Relaxed surfaces of Zr2PSe2 (R-3m)

Miller indices refer to the conventional cell with roughly a = 3.7 Å, c = 27.5 Å. A slab's termination, or an adsorbate's site, needn't be the most stable one. Unless it was free, the lattice is the bulk crystal's, which may come from another functional.

A (0001) slab (2 P, 4 Se and 4 Zr atoms), relaxed in r2SCAN+rVV10:
10
Lattice="3.7364 0 0 -1.8682 3.2358 0 0 0 30.5319" pbc="T T F"
Se 0 0 7.49
Zr 1.868 1.079 9.098
P 0 2.157 10.623
Zr 0 0 12.148
Se 1.868 1.079 13.756
Se 0 2.157 16.775
Zr 0 0 18.384
P 1.868 1.079 19.909
Zr 0 2.157 21.434
Se 0 0 23.042
